Relaxed structures from a DFT study of Co(tmeda)Cl adsorbed on Al/Co-terminated CoAl(110)

They can include metastable forms and reference structures, such as a clean host or a free molecule. Learned potentials proposed many of the starting structures, and made any amorphous part.

A slab (Al56C6ClCo57H16N2, net moment 2.1 μB), relaxed in rev-vdW-DF2 with the first 56 atoms held:
138
Lattice="13.9062 0 0 -4.6354 11.472 0 0 0 25" pbc="T T F"
Al 0 0 6
Al 6.953 0 6
Co 4.635 0.819 6
Co 11.589 0.819 6
Al 2.318 1.639 6
Al 9.271 1.639 6
Co 0 2.458 6
Co 6.953 2.458 6
Al 4.635 3.278 6
Al 11.589 3.278 6
Co 2.318 4.097 6
Co 9.271 4.097 6
Al 0 4.917 6
Al 6.953 4.917 6
Co -2.318 5.736 6
Co 4.635 5.736 6
Al 2.318 6.555 6
Al 9.271 6.555 6
Co 0 7.375 6
Co 6.953 7.375 6
Al -2.318 8.194 6
Al 4.635 8.194 6
Co 2.318 9.014 6
Co 9.271 9.014 6
Al 0 9.833 6
Al 6.953 9.833 6
Co -2.318 10.653 6
Co 4.635 10.653 6
Al 3.477 0 8.007
Al 10.43 0 8.007
Co 1.159 0.819 8.007
Co 8.112 0.819 8.007
Al 5.794 1.639 8.007
Al 12.747 1.639 8.007
Co 3.477 2.458 8.007
Co 10.43 2.458 8.007
Al 1.159 3.278 8.007
Al 8.112 3.278 8.007
Co -1.159 4.097 8.007
Co 5.794 4.097 8.007
Al 3.477 4.917 8.007
Al 10.43 4.917 8.007
Co 1.159 5.736 8.007
Co 8.112 5.736 8.007
Al -1.159 6.555 8.007
Al 5.794 6.555 8.007
Co 3.477 7.375 8.007
Co 10.43 7.375 8.007
Al 1.159 8.194 8.007
Al 8.112 8.194 8.007
Co -1.159 9.014 8.007
Co 5.794 9.014 8.007
Al -3.477 9.833 8.007
Al 3.477 9.833 8.007
Co 1.159 10.653 8.007
Co 8.112 10.653 8.007
Al 6.957 0.008 10.009
Co 4.638 0.818 9.993
Co 11.588 0.818 9.994
Al 2.319 1.633 10.01
Al 9.271 1.641 10.014
Co -0.005 2.458 9.991
Co 6.954 2.465 9.994
Al 4.639 3.277 10.01
Al 11.581 3.271 10.01
Co 2.307 4.111 10.019
Co 9.267 4.095 9.987
Al 0.001 4.916 10.039
Al 6.952 4.92 10.012
Co -2.318 5.735 9.995
Co 4.635 5.743 9.989
Al 2.315 6.554 10.042
Al 9.263 6.552 10.007
Co 0.014 7.357 10.005
Co 6.951 7.376 9.99
Al -2.315 8.197 10.025
Al 4.642 8.2 10.008
Co 2.318 9.013 9.995
Co 9.271 9.01 9.993
Al -0.002 9.834 10.024
Al 6.954 9.833 10.014
Co -2.315 10.648 9.999
Co 4.639 10.657 9.986
Al 9.269 11.47 10.015
Co 1.156 0.813 11.94
Co 8.114 0.836 11.937
Co 10.423 2.45 11.943
Co 3.477 2.461 11.926
Co -1.194 4.07 11.931
Co 5.803 4.103 11.939
Co 8.104 5.737 11.936
Co 3.514 7.399 11.934
Co 10.385 7.37 11.932
Co 5.795 9.021 11.94
Co 8.108 10.649 11.939
Co 1.173 10.691 11.935
Co -1.158 9.024 11.972
Al 3.476 0.006 12.126
Al 10.428 0 12.136
Al 12.739 1.624 12.136
Al 5.796 1.657 12.133
Al 1.158 3.233 12.084
Al 8.112 3.283 12.14
Al 3.517 4.908 12.077
Al 10.4 4.899 12.095
Co 1.134 5.755 12.078
Al -1.218 6.571 12.069
Al 5.807 6.561 12.134
Al 8.093 8.198 12.129
Al 1.166 8.253 12.08
Al -3.481 9.836 12.109
Al 3.495 9.866 12.086
Co 0.229 7.077 13.961
Cl 1.443 5.136 14.276
H 10.767 6.928 14.347
H 3.146 8.405 14.574
H 1.501 10.109 14.566
H -1.81 4.954 14.904
H -2.6 8.537 14.887
C -2.688 7.485 15.185
H -0.094 9.882 15.287
C 0.974 9.682 15.432
N -1.349 6.937 15.493
C 2.707 8.027 15.509
N 1.241 8.227 15.49
H 2.935 6.957 15.588
C -1.506 5.498 15.811
H 10.551 7.393 16.066
H -0.555 5.077 16.157
H 3.158 8.569 16.362
H 1.332 10.179 16.355
H 11.628 5.363 16.592
H -1.191 8.699 16.631
C 0.677 7.64 16.728
C -0.833 7.662 16.686
H 1.051 6.607 16.803
H -1.253 7.224 17.61
H 1.038 8.195 17.617

A slab (Al56C6ClCo57H16N2, net moment 3.9 μB), relaxed in rev-vdW-DF2 with the first 56 atoms held:
138
Lattice="13.9062 0 0 -4.6354 11.472 0 0 0 25" pbc="T T F"
Al 0 0 6
Al 6.953 0 6
Co 4.635 0.819 6
Co 11.589 0.819 6
Al 2.318 1.639 6
Al 9.271 1.639 6
Co 0 2.458 6
Co 6.953 2.458 6
Al 4.635 3.278 6
Al 11.589 3.278 6
Co 2.318 4.097 6
Co 9.271 4.097 6
Al 0 4.917 6
Al 6.953 4.917 6
Co -2.318 5.736 6
Co 4.635 5.736 6
Al 2.318 6.555 6
Al 9.271 6.555 6
Co 0 7.375 6
Co 6.953 7.375 6
Al -2.318 8.194 6
Al 4.635 8.194 6
Co 2.318 9.014 6
Co 9.271 9.014 6
Al 0 9.833 6
Al 6.953 9.833 6
Co -2.318 10.653 6
Co 4.635 10.653 6
Al 3.477 0 8.007
Al 10.43 0 8.007
Co 1.159 0.819 8.007
Co 8.112 0.819 8.007
Al 5.794 1.639 8.007
Al 12.747 1.639 8.007
Co 3.477 2.458 8.007
Co 10.43 2.458 8.007
Al 1.159 3.278 8.007
Al 8.112 3.278 8.007
Co -1.159 4.097 8.007
Co 5.794 4.097 8.007
Al 3.477 4.917 8.007
Al 10.43 4.917 8.007
Co 1.159 5.736 8.007
Co 8.112 5.736 8.007
Al -1.159 6.555 8.007
Al 5.794 6.555 8.007
Co 3.477 7.375 8.007
Co 10.43 7.375 8.007
Al 1.159 8.194 8.007
Al 8.112 8.194 8.007
Co -1.159 9.014 8.007
Co 5.794 9.014 8.007
Al -3.477 9.833 8.007
Al 3.477 9.833 8.007
Co 1.159 10.653 8.007
Co 8.112 10.653 8.007
Al 6.953 0 10.007
Al 13.894 0.005 10.008
Co 4.63 0.815 10.001
Co 11.581 0.82 9.993
Al 2.325 1.649 10.002
Al 9.267 1.64 10.02
Co 0.004 2.453 9.989
Co 6.953 2.461 9.988
Al 4.635 3.279 10.023
Al 11.583 3.277 10.001
Co 2.325 4.098 9.996
Co 9.267 4.101 9.994
Al 0.008 4.905 10.01
Al 6.953 4.918 10.01
Co -2.316 5.745 10.003
Co 4.638 5.739 9.994
Al 2.324 6.559 10.005
Al 9.277 6.559 10.04
Co -0.005 7.374 10.007
Co 6.954 7.373 9.992
Al -2.315 8.195 10.023
Al 4.636 8.197 10.019
Co 2.316 9.016 9.993
Co 9.277 9.011 10.005
Al -0.007 9.826 10.045
Al 6.948 9.832 10.009
Co -2.316 10.654 10
Co 4.633 10.654 9.993
Co 8.097 0.811 11.94
Co 10.433 2.472 11.941
Co -1.19 4.078 11.922
Co 5.806 4.109 11.94
Co 1.193 5.75 11.928
Co 8.092 5.72 11.947
Co 3.471 7.372 11.941
Co 5.802 9.024 11.943
Co 1.187 10.667 11.942
Co 8.071 10.67 11.934
Co 1.144 0.895 11.96
Co 3.45 2.457 11.951
Co 10.455 7.45 12.003
Co -1.231 9 12.017
Al 10.408 0.017 12.132
Al 5.795 1.655 12.093
Al 12.737 1.652 12.11
Al 1.13 3.316 12.133
Al 8.114 3.263 12.131
Al 3.49 4.914 12.126
Al 10.419 4.929 12.108
Al -1.09 6.456 12.088
Al 5.786 6.569 12.132
Al 1.16 8.205 12.107
Al 8.108 8.185 12.095
Al 3.488 9.827 12.131
Al -3.53 9.925 12.082
Al -1.147 11.459 12.113
Co 1.75 0.058 13.945
Cl -2.065 7.804 13.885
H 4.243 2.063 14.523
H 8.249 9.806 14.579
H 0.199 11.216 14.69
H 12.698 0.599 14.904
H 9.605 8.86 15.258
C 3.65 1.974 15.445
H 2.828 2.7 15.388
C 8.934 9.711 15.434
N 3.102 0.607 15.556
H -0.796 10.079 15.619
N -4.186 10.954 15.568
C -0.415 11.108 15.596
C 13.409 0.608 15.741
H 0.024 1.574 15.727
H 4.294 2.208 16.314
H 8.339 9.531 16.351
H 0.218 11.289 16.487
H -2.753 9.87 16.637
H 12.851 0.502 16.691
C -3.293 10.823 16.741
C 2.31 0.511 16.807
H 1.762 1.456 16.933
H 2.98 0.406 17.682
H -3.887 10.767 17.675

A slab (Al56C6ClCo57H16N2, net moment 3.5 μB), relaxed in rev-vdW-DF2 with the first 56 atoms held:
138
Lattice="13.9062 0 0 -4.6354 11.472 0 0 0 25" pbc="T T F"
Al 0 0 6
Al 6.953 0 6
Co 4.635 0.819 6
Co 11.589 0.819 6
Al 2.318 1.639 6
Al 9.271 1.639 6
Co 0 2.458 6
Co 6.953 2.458 6
Al 4.635 3.278 6
Al 11.589 3.278 6
Co 2.318 4.097 6
Co 9.271 4.097 6
Al 0 4.917 6
Al 6.953 4.917 6
Co -2.318 5.736 6
Co 4.635 5.736 6
Al 2.318 6.555 6
Al 9.271 6.555 6
Co 0 7.375 6
Co 6.953 7.375 6
Al -2.318 8.194 6
Al 4.635 8.194 6
Co 2.318 9.014 6
Co 9.271 9.014 6
Al 0 9.833 6
Al 6.953 9.833 6
Co -2.318 10.653 6
Co 4.635 10.653 6
Al 3.477 0 8.007
Al 10.43 0 8.007
Co 1.159 0.819 8.007
Co 8.112 0.819 8.007
Al 5.794 1.639 8.007
Al 12.747 1.639 8.007
Co 3.477 2.458 8.007
Co 10.43 2.458 8.007
Al 1.159 3.278 8.007
Al 8.112 3.278 8.007
Co -1.159 4.097 8.007
Co 5.794 4.097 8.007
Al 3.477 4.917 8.007
Al 10.43 4.917 8.007
Co 1.159 5.736 8.007
Co 8.112 5.736 8.007
Al -1.159 6.555 8.007
Al 5.794 6.555 8.007
Co 3.477 7.375 8.007
Co 10.43 7.375 8.007
Al 1.159 8.194 8.007
Al 8.112 8.194 8.007
Co -1.159 9.014 8.007
Co 5.794 9.014 8.007
Al -3.477 9.833 8.007
Al 3.477 9.833 8.007
Co 1.159 10.653 8.007
Co 8.112 10.653 8.007
Co 4.632 0.821 9.994
Co 11.597 0.819 9.997
Al 2.316 1.637 10.014
Al 9.263 1.645 10.011
Co 0 2.454 9.993
Co 6.938 2.466 9.993
Al 4.63 3.277 10.027
Al 11.591 3.282 10.008
Co 2.317 4.098 9.992
Co 9.268 4.098 9.991
Al -0.004 4.915 10.011
Al 6.949 4.915 10.013
Co -2.312 5.738 9.989
Co 4.639 5.735 9.989
Al 9.282 6.543 10.012
Al 2.32 6.557 10.018
Co 0 7.377 9.992
Co 6.96 7.382 10.006
Al -2.314 8.197 10.003
Al 4.639 8.199 10.046
Co 2.322 9.006 10.004
Co 9.266 9.014 10.001
Al -0.002 9.835 10.02
Al 6.957 9.838 10.014
Co 4.638 10.643 9.996
Co -2.322 10.656 9.994
Al 2.314 11.469 10.007
Al 9.265 11.469 10.042
Co 8.068 0.824 11.93
Co 10.437 2.502 11.933
Co -1.169 4.098 11.941
Co 1.136 5.741 11.93
Co 8.098 5.705 11.939
Co 10.464 7.391 11.927
Co -1.175 9.009 11.941
Co 1.166 10.664 11.942
Co 1.172 0.829 11.95
Co 3.463 2.445 11.95
Co 5.78 4.118 12.026
Co 3.458 7.362 11.973
Co 5.821 9.126 11.995
Co 8.026 10.666 12.001
Al 10.36 0.108 12.065
Al 5.78 1.649 12.128
Al 12.745 1.647 12.134
Al 1.139 3.279 12.108
Al 8.11 3.254 12.086
Al 3.434 4.897 12.093
Al 10.432 4.942 12.117
Al -1.156 6.553 12.138
Al 5.806 6.63 12.064
Al 8.192 8.117 12.074
Al 1.14 8.207 12.116
Al -3.486 9.845 12.108
Al 3.473 9.839 12.124
Al -1.152 11.463 12.129
Co 5.104 5.255 13.899
Cl 7.205 9.45 13.864
H 8.261 5.064 14.514
H 1.8 5.619 14.463
H 3.087 7.553 14.622
H 7.126 2.99 14.828
H 2.318 4.09 15.223
C 2.291 5.182 15.346
H 7.661 6.553 15.279
C 7.759 5.466 15.405
N 6.421 4.852 15.538
N 3.668 5.706 15.459
C 3.603 7.185 15.522
H 4.609 7.626 15.529
H 5.599 2.892 15.72
C 6.578 3.387 15.691
H 1.705 5.441 16.249
H 8.375 5.25 16.3
H 3.051 7.511 16.425
H 7.139 3.158 16.618
H 4.069 4.073 16.706
C 4.269 5.154 16.696
C 5.756 5.421 16.735
H 5.952 6.503 16.745
H 3.777 5.588 17.589
H 6.2 5.001 17.659

A slab (Al56C6ClCo57H16N2, net moment 4.3 μB), relaxed in rev-vdW-DF2 with the first 56 atoms held:
138
Lattice="13.9062 0 0 -4.6354 11.472 0 0 0 25" pbc="T T F"
Al 0 0 6
Al 6.953 0 6
Co 4.635 0.819 6
Co 11.589 0.819 6
Al 2.318 1.639 6
Al 9.271 1.639 6
Co 0 2.458 6
Co 6.953 2.458 6
Al 4.635 3.278 6
Al 11.589 3.278 6
Co 2.318 4.097 6
Co 9.271 4.097 6
Al 0 4.917 6
Al 6.953 4.917 6
Co -2.318 5.736 6
Co 4.635 5.736 6
Al 2.318 6.555 6
Al 9.271 6.555 6
Co 0 7.375 6
Co 6.953 7.375 6
Al -2.318 8.194 6
Al 4.635 8.194 6
Co 2.318 9.014 6
Co 9.271 9.014 6
Al 0 9.833 6
Al 6.953 9.833 6
Co -2.318 10.653 6
Co 4.635 10.653 6
Al 3.477 0 8.007
Al 10.43 0 8.007
Co 1.159 0.819 8.007
Co 8.112 0.819 8.007
Al 5.794 1.639 8.007
Al 12.747 1.639 8.007
Co 3.477 2.458 8.007
Co 10.43 2.458 8.007
Al 1.159 3.278 8.007
Al 8.112 3.278 8.007
Co -1.159 4.097 8.007
Co 5.794 4.097 8.007
Al 3.477 4.917 8.007
Al 10.43 4.917 8.007
Co 1.159 5.736 8.007
Co 8.112 5.736 8.007
Al -1.159 6.555 8.007
Al 5.794 6.555 8.007
Co 3.477 7.375 8.007
Co 10.43 7.375 8.007
Al 1.159 8.194 8.007
Al 8.112 8.194 8.007
Co -1.159 9.014 8.007
Co 5.794 9.014 8.007
Al -3.477 9.833 8.007
Al 3.477 9.833 8.007
Co 1.159 10.653 8.007
Co 8.112 10.653 8.007
Al 6.954 0.004 10.021
Al 13.902 -0.001 10.001
Co 4.642 0.82 9.996
Co 11.584 0.822 9.993
Al 2.327 1.627 10.009
Al 9.271 1.641 10.011
Co 0.002 2.466 10.004
Co 6.956 2.462 9.994
Al 4.641 3.281 10.005
Al 11.594 3.279 10.038
Co 2.309 4.099 10.01
Co 9.272 4.096 9.994
Al 0.001 4.917 10.025
Al 6.953 4.92 10.019
Co -2.316 5.729 10.002
Co 4.632 5.74 9.993
Al 2.31 6.55 10.045
Al 9.265 6.553 10.01
Co 0 7.376 9.997
Co 6.95 7.375 9.992
Al -2.328 8.199 10.014
Al 4.636 8.196 10.006
Co 2.315 9.012 9.997
Co 9.264 9.012 9.991
Al 0.007 9.842 10.009
Al 6.949 9.834 10.018
Co -2.309 10.645 9.991
Co 4.635 10.656 9.988
Co 1.133 0.797 11.921
Co 8.123 0.834 11.941
Co 10.411 2.443 11.946
Co 3.51 2.471 11.927
Co 5.789 4.096 11.941
Co 8.118 5.747 11.944
Co 3.508 7.392 11.94
Co 10.381 7.391 11.938
Co 5.779 9.008 11.939
Co 1.144 10.662 11.949
Co 8.115 10.663 11.938
Co -1.14 4.159 12.001
Co 1.078 5.739 12.026
Co -1.158 9.071 11.99
Al 3.456 0.033 12.136
Al 5.809 1.64 12.133
Al 12.738 1.644 12.106
Al 1.228 3.177 12.085
Al 8.103 3.292 12.133
Al 3.477 4.927 12.102
Al 10.42 4.908 12.11
Al -1.236 6.62 12.061
Al 5.806 6.55 12.13
Al 1.182 8.2 12.096
Al 8.085 8.21 12.126
Al -3.484 9.846 12.093
Al 3.479 9.857 12.097
Al 5.796 11.459 12.13
Cl 0.256 4.507 13.879
Co -0.553 8.085 13.923
H 2.765 7.886 14.507
H 10.173 8.327 14.605
H 1.804 10.058 14.657
H 11.039 6.186 14.868
H 1.983 6.49 15.287
H -2.914 9.764 15.276
C 2.205 7.56 15.396
N 0.943 8.323 15.507
C -3.155 8.708 15.458
N -1.912 7.922 15.59
C 1.265 9.766 15.57
H 0.349 10.37 15.614
C -2.28 6.494 15.742
H -1.386 5.861 15.793
H 2.833 7.723 16.294
H 10.14 8.619 16.377
H 1.895 9.983 16.454
H 11.021 6.352 16.658
C 0.257 7.893 16.749
H 0.279 6.794 16.776
C -1.169 8.394 16.781
H -1.193 9.493 16.775
H 0.81 8.253 17.639
H -1.673 8.06 17.709
